Relaxed structures from a DFT study of C on Cl's site in free-standing monolayer BiOCl

They can include metastable forms and reference structures, such as a clean host or a free molecule. Learned potentials proposed many of the starting structures, and made any amorphous part.

A slab (Bi50CCl49O50, charge +1), relaxed in r2SCAN+rVV10:
150
Lattice="19.2536 0 0 0 19.2536 0 0 0 21" pbc="T T F"
Cl 19.193 3.91 7.579
Cl 0.024 0.017 7.728
Cl 3.831 3.823 7.729
Cl 15.339 3.878 7.71
Cl 3.854 7.715 7.741
Cl 15.367 7.736 7.724
Cl 19.226 7.765 7.711
Cl 15.389 19.251 7.741
Cl 11.516 0.001 7.793
Cl 7.625 3.76 7.824
Cl 11.489 3.837 7.77
Cl 7.659 7.658 7.776
Cl 11.504 7.692 7.759
Cl 0.014 11.614 7.769
Cl 3.851 11.588 7.793
Cl 7.68 11.55 7.776
Cl 11.549 11.555 7.764
Cl 15.412 11.599 7.759
Cl 11.554 15.424 7.777
Cl 15.444 15.444 7.776
Cl 0.087 15.476 7.822
Cl 3.913 19.19 7.819
Cl 7.677 15.427 7.856
Cl 3.865 15.466 7.868
Cl 7.637 19.24 7.869
Bi 1.723 2.131 8.788
Bi 13.424 1.94 9.129
Bi 17.219 1.954 9.053
Bi 5.75 5.735 9.144
Bi 13.429 5.792 9.118
Bi 1.897 5.887 9.054
Bi 17.25 5.855 9.072
Bi 5.764 9.618 9.139
Bi 9.616 9.618 9.139
Bi 13.463 9.643 9.127
Bi 1.911 9.682 9.129
Bi 17.312 9.677 9.118
Bi 13.487 13.489 9.139
Bi 13.488 17.341 9.138
Bi 17.372 17.357 9.143
Bi 9.599 1.917 9.19
Bi 9.593 5.757 9.152
Bi 1.935 13.506 9.189
Bi 5.811 13.467 9.202
Bi 9.639 13.467 9.159
Bi 17.348 13.513 9.152
Bi 9.639 17.295 9.202
Bi 5.768 1.793 9.261
Bi 2.059 17.337 9.258
Bi 5.781 17.323 9.333
O 19.201 2.017 10.231
O 1.834 3.905 10.231
O 1.952 0.268 10.343
O 3.576 1.898 10.348
O 17.282 3.898 10.319
O 19.207 5.824 10.319
O 13.476 0.017 10.404
O 17.328 0.06 10.375
O 11.541 1.932 10.428
O 15.381 1.953 10.367
O 5.679 3.781 10.439
O 9.593 3.844 10.443
O 13.448 3.869 10.387
O 7.645 5.734 10.421
O 3.791 5.777 10.376
O 11.521 5.778 10.4
O 15.372 5.809 10.361
O 1.898 7.724 10.368
O 5.747 7.683 10.397
O 9.59 7.682 10.409
O 13.456 7.714 10.39
O 17.296 7.734 10.361
O 3.834 9.63 10.404
O 7.688 9.607 10.411
O 11.541 9.617 10.397
O 15.391 9.649 10.39
O 19.236 9.658 10.387
O 5.768 11.532 10.436
O 9.64 11.533 10.415
O 1.92 11.565 10.428
O 13.488 11.564 10.397
O 17.327 11.584 10.4
O 7.721 13.421 10.425
O 0.008 13.511 10.442
O 11.572 13.465 10.415
O 15.422 13.514 10.409
O 9.684 15.384 10.425
O 13.498 15.417 10.411
O 17.37 15.459 10.42
O 11.573 17.337 10.436
O 0.07 17.424 10.437
O 15.422 17.357 10.397
O 7.693 1.89 10.496
O 3.858 13.473 10.48
O 1.962 15.411 10.495
O 5.797 15.368 10.546
O 7.738 17.308 10.545
O 9.632 19.247 10.48
O 3.881 17.308 10.656
O 5.796 19.224 10.658
C 2.825 1.021 11.172
Bi 19.19 3.916 11.511
Bi 19.243 0.143 11.594
Bi 3.712 3.869 11.597
Bi 15.373 3.887 11.635
Bi 15.375 7.731 11.649
Bi 19.219 7.734 11.635
Bi 15.408 0.026 11.661
Bi 7.653 3.845 11.705
Bi 11.531 3.86 11.688
Bi 3.826 7.7 11.662
Bi 7.672 7.693 11.669
Bi 11.531 7.705 11.669
Bi 3.855 11.512 11.704
Bi 7.711 11.526 11.689
Bi 11.556 11.549 11.677
Bi 15.4 11.575 11.669
Bi 19.244 11.576 11.688
Bi 11.58 15.394 11.689
Bi 15.413 15.435 11.669
Bi 0.007 15.454 11.703
Bi 11.595 19.25 11.704
Bi 3.878 15.295 11.789
Bi 7.746 15.36 11.787
Bi 7.811 19.227 11.79
Bi 4.164 18.94 12.328
Cl 13.498 1.957 13.044
Cl 17.327 1.98 13.002
Cl 5.639 5.712 13.02
Cl 1.869 5.779 13.003
Cl 13.475 5.786 13.033
Cl 17.334 5.77 12.988
Cl 1.894 9.607 13.044
Cl 13.485 9.619 13.04
Cl 17.318 9.629 13.033
Cl 17.391 17.463 13.018
Cl 5.642 1.983 13.121
Cl 9.638 1.957 13.104
Cl 9.586 5.762 13.053
Cl 5.747 9.578 13.059
Cl 9.622 9.587 13.051
Cl 5.807 13.376 13.107
Cl 9.691 13.414 13.087
Cl 1.895 13.466 13.104
Cl 13.517 13.482 13.051
Cl 17.342 13.517 13.052
Cl 9.73 17.298 13.107
Cl 13.527 17.357 13.058
Cl 1.865 17.459 13.12
Cl 6.189 16.918 13.421

A slab (Bi50CCl49O50, charge +1), relaxed in r2SCAN+rVV10:
150
Lattice="19.2536 0 0 0 19.2536 0 0 0 21" pbc="T T F"
Cl 3.91 19.198 7.577
Cl 0.021 0.031 7.726
Cl 3.827 3.84 7.729
Cl 7.716 3.858 7.741
Cl 3.877 15.343 7.71
Cl 7.737 15.373 7.724
Cl 19.249 15.395 7.741
Cl 7.765 19.231 7.711
Cl 11.615 0.019 7.771
Cl 15.481 0.099 7.825
Cl 11.59 3.854 7.796
Cl 19.189 3.922 7.815
Cl 3.763 7.639 7.821
Cl 7.663 7.667 7.778
Cl 11.55 7.683 7.779
Cl 3.836 11.496 7.77
Cl 7.694 11.511 7.76
Cl 19.25 11.522 7.794
Cl 11.555 11.556 7.766
Cl 15.421 11.561 7.777
Cl 11.599 15.42 7.761
Cl 15.444 15.452 7.777
Cl 15.469 3.866 7.87
Cl 19.236 7.643 7.868
Cl 15.425 7.68 7.857
Bi 2.122 1.72 8.786
Bi 5.882 1.902 9.053
Bi 9.678 1.917 9.131
Bi 5.729 5.749 9.144
Bi 9.613 5.77 9.141
Bi 9.615 9.62 9.141
Bi 1.94 13.427 9.13
Bi 5.792 13.431 9.119
Bi 9.641 13.466 9.128
Bi 13.487 13.491 9.14
Bi 17.339 13.49 9.139
Bi 1.954 17.22 9.052
Bi 5.854 17.254 9.072
Bi 9.675 17.317 9.119
Bi 17.353 17.372 9.143
Bi 13.501 1.94 9.191
Bi 13.462 5.816 9.205
Bi 1.917 9.604 9.189
Bi 5.756 9.595 9.153
Bi 13.465 9.642 9.161
Bi 17.294 9.643 9.204
Bi 13.509 17.352 9.154
Bi 17.332 2.063 9.26
Bi 1.791 5.775 9.255
Bi 17.321 5.787 9.332
O 3.901 1.838 10.23
O 2.017 19.203 10.228
O 0.28 1.96 10.348
O 1.9 3.592 10.34
O 3.897 17.285 10.318
O 5.82 19.212 10.318
O 13.511 0.013 10.445
O 17.427 0.074 10.439
O 7.721 1.902 10.368
O 11.563 1.924 10.43
O 5.775 3.795 10.375
O 9.627 3.839 10.406
O 3.78 5.689 10.437
O 7.681 5.752 10.399
O 11.531 5.772 10.438
O 5.734 7.651 10.421
O 9.606 7.692 10.412
O 13.419 7.726 10.426
O 3.843 9.599 10.442
O 7.682 9.596 10.41
O 11.531 9.644 10.417
O 15.381 9.688 10.426
O 1.93 11.545 10.428
O 5.778 11.526 10.401
O 9.616 11.546 10.399
O 13.463 11.577 10.416
O 17.334 11.578 10.436
O 0.015 13.48 10.404
O 3.868 13.451 10.387
O 7.713 13.461 10.39
O 11.563 13.494 10.399
O 15.415 13.503 10.412
O 1.952 15.384 10.368
O 5.808 15.375 10.361
O 9.648 15.397 10.391
O 13.513 15.428 10.41
O 17.356 15.427 10.397
O 0.059 17.331 10.374
O 7.732 17.301 10.361
O 11.582 17.332 10.402
O 15.459 17.376 10.421
O 9.655 19.241 10.389
O 15.411 1.965 10.497
O 13.473 3.862 10.483
O 15.366 5.801 10.547
O 1.888 7.7 10.495
O 17.306 7.743 10.546
O 19.244 9.637 10.48
O 17.309 3.886 10.657
O 19.224 5.802 10.654
C 1.031 2.838 11.172
Bi 3.912 19.192 11.51
Bi 3.853 3.708 11.594
Bi 3.885 15.374 11.635
Bi 7.729 15.378 11.65
Bi 0.134 19.238 11.594
Bi 7.731 19.223 11.635
Bi 15.448 0.01 11.706
Bi 7.692 3.829 11.662
Bi 11.507 3.86 11.707
Bi 3.844 7.652 11.704
Bi 7.689 7.674 11.671
Bi 11.523 7.716 11.691
Bi 3.859 11.532 11.688
Bi 7.703 11.534 11.67
Bi 11.547 11.56 11.678
Bi 15.393 11.583 11.69
Bi 19.25 11.597 11.705
Bi 0.025 15.408 11.662
Bi 11.572 15.404 11.67
Bi 15.432 15.415 11.67
Bi 11.572 19.25 11.69
Bi 15.293 3.883 11.79
Bi 15.358 7.75 11.788
Bi 19.227 7.814 11.789
Bi 18.939 4.17 12.324
Cl 5.774 1.877 13.002
Cl 9.606 1.898 13.046
Cl 5.715 5.653 13.019
Cl 1.954 13.503 13.044
Cl 5.786 13.481 13.034
Cl 9.62 13.492 13.041
Cl 1.98 17.331 13.002
Cl 5.767 17.339 12.988
Cl 9.628 17.324 13.034
Cl 17.465 17.397 13.02
Cl 13.47 1.899 13.106
Cl 17.474 1.87 13.122
Cl 1.984 5.651 13.121
Cl 9.579 5.752 13.06
Cl 13.375 5.812 13.107
Cl 1.95 9.647 13.104
Cl 5.763 9.594 13.053
Cl 9.588 9.628 13.052
Cl 13.413 9.697 13.088
Cl 17.293 9.737 13.106
Cl 13.482 13.525 13.051
Cl 17.355 13.532 13.059
Cl 13.521 17.349 13.054
Cl 16.921 6.195 13.423

A slab (Bi50CCl49O50, charge +2, net moment 1 μB), relaxed in HSE06:
150
Lattice="19.2772 0 0 0 19.2772 0 0 0 21" pbc="T T F"
Cl 3.921 19.212 7.586
Cl 3.877 15.361 7.725
Cl 7.741 15.391 7.726
Cl 7.771 19.256 7.724
Cl 0.038 -0.002 7.759
Cl 11.624 0.021 7.773
Cl 15.541 0.127 7.836
Cl 3.853 3.815 7.758
Cl 11.6 3.845 7.797
Cl 7.719 3.866 7.76
Cl 3.722 7.587 7.836
Cl 7.658 7.664 7.775
Cl 11.563 7.692 7.776
Cl 0.011 11.531 7.798
Cl 3.834 11.506 7.773
Cl 7.691 11.515 7.76
Cl 11.563 11.569 7.761
Cl 15.441 11.569 7.777
Cl 11.616 15.44 7.76
Cl 19.268 15.412 7.76
Cl 15.468 15.473 7.775
Cl 15.509 3.833 7.876
Cl 19.172 3.958 7.875
Cl 0.02 7.624 7.877
Cl 15.43 7.703 7.855
Bi 2.176 1.682 8.823
Bi 5.879 1.905 9.077
Bi 9.683 1.908 9.127
Bi 5.765 5.781 9.135
Bi 9.629 5.779 9.136
Bi 9.639 9.642 9.137
Bi 1.948 13.452 9.128
Bi 5.8 13.452 9.121
Bi 9.65 13.483 9.131
Bi 13.49 13.495 9.137
Bi 17.354 13.505 9.136
Bi 1.951 17.256 9.077
Bi 5.871 17.262 9.073
Bi 9.682 17.333 9.121
Bi 17.352 17.371 9.134
Bi 13.488 1.94 9.184
Bi 13.478 5.84 9.202
Bi 1.916 9.646 9.185
Bi 5.781 9.628 9.157
Bi 13.479 9.654 9.151
Bi 17.293 9.656 9.202
Bi 13.506 17.353 9.157
Bi 17.295 2.057 9.259
Bi 1.803 5.84 9.26
Bi 17.36 5.775 9.345
O 3.917 1.834 10.265
O 3.912 17.301 10.325
O 2.021 19.216 10.266
O 5.832 19.221 10.325
O 13.518 0.005 10.44
O 7.734 1.906 10.379
O 11.571 1.92 10.423
O 0.295 1.976 10.382
O 1.879 3.556 10.38
O 5.8 3.818 10.39
O 9.645 3.845 10.401
O 7.701 5.765 10.399
O 11.549 5.782 10.43
O 5.742 7.666 10.421
O 9.619 7.706 10.405
O 13.431 7.74 10.416
O 3.85 9.615 10.441
O 7.692 9.608 10.403
O 11.542 9.658 10.408
O 15.393 9.702 10.417
O 5.786 11.538 10.397
O 1.935 11.562 10.424
O 9.625 11.559 10.392
O 13.474 11.59 10.409
O 17.351 11.584 10.431
O 0.011 13.488 10.402
O 3.874 13.472 10.387
O 7.722 13.474 10.388
O 11.574 13.508 10.392
O 15.427 13.514 10.405
O 1.949 15.399 10.379
O 5.816 15.389 10.363
O 9.658 15.41 10.388
O 13.524 15.44 10.403
O 17.368 15.432 10.399
O 0.037 17.332 10.391
O 7.744 17.317 10.363
O 11.594 17.347 10.397
O 15.465 17.39 10.42
O 9.661 19.259 10.386
O 17.442 0.046 10.455
O 15.416 1.951 10.496
O 13.485 3.86 10.469
O 3.808 5.691 10.455
O 1.904 7.716 10.497
O 19.272 9.648 10.469
O 15.364 5.815 10.551
O 17.317 7.769 10.551
O 17.292 3.9 10.661
O 19.231 5.841 10.663
C 0.871 2.983 11.034
Bi 3.951 19.182 11.508
Bi 4.007 3.832 11.644
Bi 3.895 15.384 11.632
Bi 7.74 15.394 11.648
Bi 0.024 19.127 11.644
Bi 7.749 19.238 11.631
Bi 7.758 3.828 11.66
Bi 11.529 3.869 11.694
Bi 3.861 7.72 11.697
Bi 7.723 7.698 11.651
Bi 11.543 7.728 11.68
Bi 3.863 11.556 11.685
Bi 7.72 11.557 11.662
Bi 11.565 11.568 11.669
Bi 15.405 11.59 11.68
Bi 19.264 11.605 11.695
Bi 0.027 15.376 11.66
Bi 11.576 15.414 11.662
Bi 15.435 15.411 11.651
Bi 11.578 19.27 11.684
Bi 15.415 19.274 11.695
Bi 15.286 3.894 11.773
Bi 15.378 7.755 11.773
Bi 19.239 7.847 11.774
Bi 18.922 4.211 12.392
Cl 5.777 1.897 13.014
Cl 9.618 1.907 13.041
Cl 5.755 9.598 13.049
Cl 9.591 9.634 13.041
Cl 1.949 13.514 13.042
Cl 5.79 13.493 13.027
Cl 9.627 13.504 13.033
Cl 13.498 13.541 13.04
Cl 5.789 17.344 12.994
Cl 9.639 17.342 13.027
Cl 1.958 17.355 13.014
Cl 13.533 17.376 13.048
Cl 13.47 1.886 13.096
Cl 17.519 1.892 13.145
Cl 1.961 5.611 13.145
Cl 5.691 5.609 13.054
Cl 9.594 5.753 13.054
Cl 13.379 5.818 13.103
Cl 1.969 9.661 13.097
Cl 13.419 9.713 13.074
Cl 17.314 9.754 13.103
Cl 17.38 13.539 13.054
Cl 17.521 17.44 13.053
Cl 16.944 6.187 13.414

A slab (Bi50CCl49O50, charge -1, net moment 2 μB), relaxed in r2SCAN+rVV10:
150
Lattice="19.2536 0 0 0 19.2536 0 0 0 21" pbc="T T F"
Cl 0.006 0.005 7.827
Cl 7.748 0.02 7.807
Cl 11.548 -0.001 7.847
Cl 3.841 3.839 7.828
Cl 15.355 3.83 7.808
Cl 7.722 3.872 7.838
Cl 11.554 3.853 7.846
Cl 19.248 3.852 7.821
Cl 0.018 7.745 7.807
Cl 3.867 7.721 7.838
Cl 7.701 7.703 7.839
Cl 11.551 7.705 7.837
Cl 15.38 7.722 7.846
Cl -0.001 11.548 7.846
Cl 3.852 11.555 7.846
Cl 7.702 11.551 7.837
Cl 11.552 11.552 7.835
Cl 15.399 11.552 7.837
Cl 3.83 15.357 7.807
Cl 7.722 15.381 7.846
Cl 11.552 15.401 7.838
Cl 15.399 15.4 7.84
Cl 19.232 15.38 7.838
Cl 3.855 19.249 7.82
Cl 15.38 19.233 7.839
Bi 1.926 1.929 9.188
Bi 5.793 1.877 9.24
Bi 9.623 1.919 9.245
Bi 13.48 1.932 9.245
Bi 17.31 1.974 9.239
Bi 1.878 5.797 9.24
Bi 5.775 5.775 9.223
Bi 9.637 5.774 9.235
Bi 13.494 5.779 9.245
Bi 1.918 9.627 9.244
Bi 5.775 9.64 9.235
Bi 9.632 9.632 9.238
Bi 13.484 9.62 9.237
Bi 17.324 9.611 9.245
Bi 1.929 13.482 9.244
Bi 5.777 13.496 9.245
Bi 9.619 13.486 9.238
Bi 13.472 13.473 9.239
Bi 17.328 13.469 9.236
Bi 1.972 17.313 9.24
Bi 9.609 17.327 9.246
Bi 13.466 17.33 9.236
Bi 17.33 17.333 9.224
Bi 17.369 5.737 9.284
Bi 5.734 17.369 9.284
O 5.846 0.011 10.461
O 9.61 0.001 10.504
O 3.859 1.941 10.47
O 11.551 1.925 10.512
O 15.394 1.9 10.511
O 19.244 1.91 10.47
O 7.708 1.951 10.511
O 13.492 3.85 10.504
O 17.257 3.84 10.46
O 1.939 3.859 10.471
O 5.782 3.857 10.496
O 9.636 3.863 10.51
O 0.011 5.847 10.461
O 3.855 5.783 10.497
O 7.703 5.778 10.495
O 11.56 5.778 10.505
O 15.394 5.792 10.523
O 1.949 7.709 10.511
O 5.776 7.703 10.496
O 9.627 7.703 10.501
O 13.47 7.708 10.504
O 17.311 7.71 10.524
O 0 9.611 10.504
O 3.862 9.637 10.51
O 7.701 9.628 10.501
O 11.549 9.629 10.502
O 15.396 9.633 10.504
O 9.628 11.55 10.503
O 17.326 11.544 10.505
O 1.925 11.552 10.511
O 5.776 11.561 10.505
O 13.475 11.555 10.503
O 3.848 13.494 10.504
O 7.707 13.471 10.504
O 11.554 13.476 10.503
O 15.401 13.477 10.501
O 19.241 13.468 10.51
O 1.898 15.396 10.511
O 5.791 15.396 10.524
O 9.632 15.396 10.505
O 13.475 15.403 10.502
O 17.326 15.401 10.496
O 3.839 17.257 10.46
O 7.709 17.313 10.524
O 11.542 17.327 10.506
O 15.4 17.328 10.496
O 19.247 17.322 10.497
O 1.91 19.245 10.47
O 13.466 19.242 10.511
O 17.321 19.249 10.497
Bi 3.89 3.892 11.728
Bi 19.217 19.22 11.727
Bi 11.531 0.001 11.773
Bi 7.725 3.86 11.758
Bi 11.573 3.851 11.773
Bi 15.459 3.869 11.759
Bi 19.238 7.648 11.758
Bi 3.861 7.728 11.758
Bi 7.706 7.706 11.757
Bi 11.558 7.701 11.766
Bi 15.406 7.7 11.791
Bi -0.001 11.533 11.773
Bi 15.402 11.547 11.767
Bi 3.849 11.576 11.772
Bi 7.701 11.559 11.767
Bi 11.552 11.552 11.765
Bi 7.697 15.407 11.791
Bi 11.545 15.403 11.767
Bi 15.398 15.4 11.758
Bi 19.244 15.383 11.758
Bi 3.866 15.461 11.758
Bi 7.644 19.237 11.759
Bi 15.379 19.246 11.759
Bi 3.562 0.29 11.982
Bi 0.286 3.567 11.981
C 1.921 1.924 12.662
Cl 5.719 1.937 13.193
Cl 13.464 1.901 13.171
Cl 17.381 1.911 13.193
Cl 9.638 1.953 13.172
Cl 1.935 5.716 13.193
Cl 5.769 5.771 13.169
Cl 9.624 5.782 13.167
Cl 13.458 5.792 13.175
Cl 17.272 5.828 13.166
Cl 1.949 9.638 13.171
Cl 5.778 9.624 13.168
Cl 9.62 9.622 13.168
Cl 13.462 9.641 13.175
Cl 17.311 9.644 13.175
Cl 1.899 13.463 13.171
Cl 5.792 13.459 13.175
Cl 9.64 13.461 13.175
Cl 13.481 13.482 13.169
Cl 17.324 13.477 13.167
Cl 5.828 17.276 13.164
Cl 9.643 17.311 13.176
Cl 13.477 17.324 13.168
Cl 17.332 17.331 13.169
Cl 1.912 17.382 13.193

A slab (Bi50CCl49O50, charge -1), relaxed in r2SCAN+rVV10:
150
Lattice="19.2536 0 0 0 19.2536 0 0 0 21" pbc="T T F"
Cl 11.579 0.005 7.641
Cl 19.151 3.781 7.609
Cl 3.943 3.891 7.624
Cl 3.728 7.722 7.574
Cl 11.559 7.685 7.646
Cl 7.683 11.52 7.637
Cl 11.556 11.548 7.617
Cl 0.005 11.564 7.64
Cl 15.413 11.567 7.617
Cl 0.026 15.406 7.64
Cl 3.851 15.37 7.637
Cl 7.704 15.366 7.618
Cl 11.566 15.388 7.612
Cl 15.428 15.42 7.619
Cl 0.067 19.218 7.579
Cl 3.887 19.18 7.645
Cl 15.414 0.002 7.668
Cl 7.748 3.823 7.662
Cl 11.571 3.848 7.684
Cl 15.41 3.88 7.704
Cl 7.711 7.704 7.674
Cl 15.41 7.689 7.682
Cl 19.211 7.721 7.669
Cl 3.831 11.528 7.655
Cl 7.724 19.219 7.675
Bi 1.903 1.718 8.946
Bi 1.969 5.927 8.991
Bi 9.62 9.598 9.041
Bi 13.462 9.626 9.034
Bi 5.786 13.444 9.041
Bi 1.934 13.457 9.047
Bi 9.637 13.456 9.023
Bi 13.474 13.479 9.017
Bi 17.327 13.484 9.031
Bi 1.963 17.251 9.037
Bi 5.842 17.306 9.04
Bi 9.65 17.32 9.025
Bi 13.482 17.336 9.027
Bi 17.31 17.332 9.042
Bi 9.614 1.924 9.07
Bi 13.501 1.926 9.07
Bi 17.411 2.007 9.108
Bi 5.705 5.678 9.127
Bi 9.597 5.764 9.077
Bi 13.476 5.777 9.074
Bi 5.789 9.586 9.077
Bi 17.291 9.642 9.052
Bi 1.91 9.658 9.068
Bi 5.745 1.991 9.179
Bi 17.349 5.761 9.152
O 1.916 3.772 9.913
O 0.064 1.776 10.22
O 3.78 5.931 10.201
O 11.569 1.929 10.326
O 9.612 3.836 10.344
O 5.873 3.851 10.342
O 11.545 5.761 10.333
O 1.845 7.737 10.347
O 9.643 7.709 10.316
O 13.451 7.708 10.299
O 3.835 9.584 10.331
O 7.705 9.624 10.306
O 11.558 9.637 10.302
O 15.38 9.672 10.295
O 19.222 9.682 10.321
O 5.77 11.52 10.311
O 9.632 11.543 10.298
O 1.927 11.556 10.326
O 13.471 11.569 10.284
O 17.314 11.582 10.304
O 7.709 13.446 10.29
O 0 13.484 10.302
O 3.86 13.452 10.309
O 11.559 13.469 10.276
O 15.404 13.494 10.281
O 1.935 15.381 10.315
O 5.798 15.362 10.304
O 9.647 15.371 10.284
O 13.484 15.396 10.286
O 17.34 15.413 10.296
O 0.016 17.34 10.3
O 3.885 17.265 10.306
O 7.741 17.265 10.284
O 11.568 17.305 10.294
O 15.405 17.316 10.292
O 1.998 19.192 10.317
O 9.675 19.228 10.293
O 13.485 19.243 10.303
O 17.327 19.225 10.343
O 7.716 1.882 10.371
O 15.396 1.931 10.371
O 17.34 3.846 10.409
O 13.493 3.854 10.354
O 7.731 5.79 10.377
O 15.409 5.783 10.376
O 5.784 7.705 10.377
O 17.301 7.751 10.353
O 5.813 19.175 10.358
O 3.911 1.867 10.487
O 19.206 5.817 10.497
C 1.858 3.746 11.208
Bi 19.24 19.247 11.516
Bi 15.411 -0.001 11.594
Bi 11.53 3.844 11.598
Bi 15.37 3.835 11.615
Bi 7.66 3.862 11.62
Bi 3.861 7.625 11.569
Bi 7.692 7.674 11.626
Bi 11.542 7.699 11.576
Bi 15.374 7.728 11.611
Bi 19.215 7.826 11.632
Bi 3.858 11.509 11.591
Bi 7.716 11.529 11.569
Bi 11.552 11.549 11.56
Bi 15.383 11.572 11.557
Bi 19.232 11.592 11.587
Bi 3.885 15.342 11.583
Bi 0 15.409 11.576
Bi 7.731 15.373 11.553
Bi 11.562 15.392 11.554
Bi 15.396 15.405 11.557
Bi 3.92 19.117 11.58
Bi 7.747 19.227 11.609
Bi 11.563 19.246 11.568
Bi 19.093 4.229 12.061
Bi 3.53 3.132 12.37
Cl 17.294 1.786 13.034
Cl 9.704 1.859 12.989
Cl 13.484 1.909 13.005
Cl 9.662 5.796 13.012
Cl 13.445 5.802 12.99
Cl 5.862 5.868 13
Cl 5.772 9.648 12.991
Cl 1.891 9.691 13
Cl 9.649 9.664 12.984
Cl 13.458 9.676 12.983
Cl 17.28 9.732 12.997
Cl 5.777 13.447 12.975
Cl 1.926 13.479 12.978
Cl 9.639 13.459 12.967
Cl 13.483 13.491 12.967
Cl 17.334 13.51 12.973
Cl 5.816 17.23 12.994
Cl 1.949 17.269 12.996
Cl 9.677 17.265 12.979
Cl 13.489 17.292 12.972
Cl 17.346 17.305 12.97
Cl 6.12 1.647 13.166
Cl 17.058 6.123 13.223
Cl 1.565 5.903 13.426

A slab (Bi50CCl49O50, charge -1, net moment 2 μB), relaxed in HSE06:
150
Lattice="19.2772 0 0 0 19.2772 0 0 0 21" pbc="T T F"
Cl 0.016 0.016 7.828
Cl 7.763 0.03 7.794
Cl 11.563 0 7.837
Cl 3.839 3.839 7.827
Cl 15.369 3.825 7.794
Cl 7.733 3.878 7.83
Cl 11.568 3.856 7.837
Cl 19.266 3.866 7.821
Cl 3.878 7.732 7.83
Cl 7.708 7.708 7.827
Cl 11.562 7.712 7.823
Cl 15.391 7.741 7.832
Cl 0.03 7.762 7.794
Cl 0 11.564 7.837
Cl 3.856 11.568 7.837
Cl 7.711 11.562 7.823
Cl 11.566 11.566 7.82
Cl 15.421 11.57 7.824
Cl 3.825 15.369 7.795
Cl 7.741 15.391 7.832
Cl 11.569 15.42 7.824
Cl 15.424 15.424 7.827
Cl 19.256 15.399 7.831
Cl 3.867 19.266 7.821
Cl 15.4 19.255 7.831
Bi 1.928 1.928 9.207
Bi 9.634 1.918 9.245
Bi 13.5 1.938 9.245
Bi 5.789 5.789 9.223
Bi 9.653 5.782 9.235
Bi 13.51 5.79 9.247
Bi 1.918 9.635 9.246
Bi 9.647 9.647 9.239
Bi 13.502 9.631 9.236
Bi 17.343 9.624 9.247
Bi 5.782 9.653 9.235
Bi 1.937 13.5 9.246
Bi 5.79 13.51 9.247
Bi 9.631 13.503 9.236
Bi 13.487 13.487 9.239
Bi 17.351 13.481 9.235
Bi 9.623 17.343 9.247
Bi 17.344 17.344 9.223
Bi 13.481 17.351 9.235
Bi 5.801 1.876 9.251
Bi 17.332 1.979 9.251
Bi 17.393 5.74 9.282
Bi 1.876 5.802 9.251
Bi 1.979 17.333 9.251
Bi 5.739 17.393 9.282
O 5.879 0.003 10.441
O 17.253 3.853 10.441
O 0.003 5.879 10.441
O 3.853 17.254 10.441
O 9.622 0.001 10.497
O 3.863 1.942 10.485
O 11.566 1.928 10.506
O 15.413 1.9 10.508
O 19.269 1.914 10.486
O 7.72 1.956 10.508
O 1.942 3.863 10.485
O 5.793 3.867 10.494
O 9.649 3.87 10.504
O 13.51 3.855 10.498
O 3.867 5.793 10.494
O 7.715 5.786 10.489
O 11.576 5.786 10.498
O 15.406 5.805 10.521
O 1.956 7.72 10.508
O 5.786 7.715 10.489
O 9.64 7.713 10.493
O 13.482 7.721 10.494
O 17.328 7.726 10.522
O 0.001 9.622 10.497
O 3.87 9.649 10.504
O 7.713 9.64 10.493
O 11.562 9.642 10.494
O 15.412 9.65 10.494
O 1.928 11.566 10.506
O 5.785 11.576 10.498
O 9.642 11.562 10.495
O 13.491 11.57 10.495
O 17.347 11.557 10.498
O 3.855 13.51 10.498
O 7.72 13.482 10.495
O 11.57 13.491 10.495
O 15.42 13.493 10.493
O 19.263 13.484 10.504
O 1.9 15.413 10.508
O 5.805 15.407 10.522
O 9.65 15.412 10.494
O 13.493 15.42 10.493
O 17.347 15.417 10.489
O 7.726 17.328 10.522
O 11.557 17.347 10.498
O 15.417 17.347 10.489
O 19.266 17.34 10.495
O 1.914 19.269 10.486
O 13.483 19.263 10.504
O 17.34 19.266 10.495
Bi 3.92 3.921 11.72
Bi 7.746 3.869 11.744
Bi 15.478 3.879 11.743
Bi 3.869 7.747 11.744
Bi 7.722 7.722 11.741
Bi 19.254 7.656 11.742
Bi 11.567 11.567 11.75
Bi 15.411 15.411 11.741
Bi 19.263 15.387 11.744
Bi 3.878 15.478 11.743
Bi 19.212 19.212 11.721
Bi 7.656 19.254 11.742
Bi 15.387 19.264 11.744
Bi 11.543 0.002 11.759
Bi 11.591 3.853 11.759
Bi 11.576 7.712 11.751
Bi 15.428 7.706 11.78
Bi 0.001 11.543 11.759
Bi 3.853 11.591 11.759
Bi 7.713 11.576 11.751
Bi 15.42 11.558 11.751
Bi 7.705 15.428 11.78
Bi 11.557 15.421 11.751
Bi 3.533 0.322 12.007
Bi 0.322 3.534 12.007
C 1.928 1.928 12.689
Cl 5.712 1.943 13.205
Cl 13.474 1.898 13.17
Cl 17.42 1.913 13.205
Cl 9.657 1.958 13.17
Cl 1.943 5.711 13.206
Cl 5.775 5.775 13.173
Cl 9.635 5.787 13.165
Cl 13.468 5.805 13.174
Cl 17.271 5.86 13.171
Cl 5.787 9.635 13.165
Cl 9.631 9.631 13.166
Cl 1.958 9.657 13.17
Cl 13.474 9.658 13.173
Cl 17.328 9.663 13.174
Cl 1.898 13.474 13.17
Cl 5.805 13.468 13.174
Cl 9.658 13.474 13.173
Cl 13.5 13.5 13.166
Cl 17.346 13.496 13.165
Cl 5.86 17.272 13.171
Cl 9.663 17.328 13.174
Cl 13.496 17.345 13.165
Cl 1.914 17.421 13.205
Cl 17.357 17.357 13.173
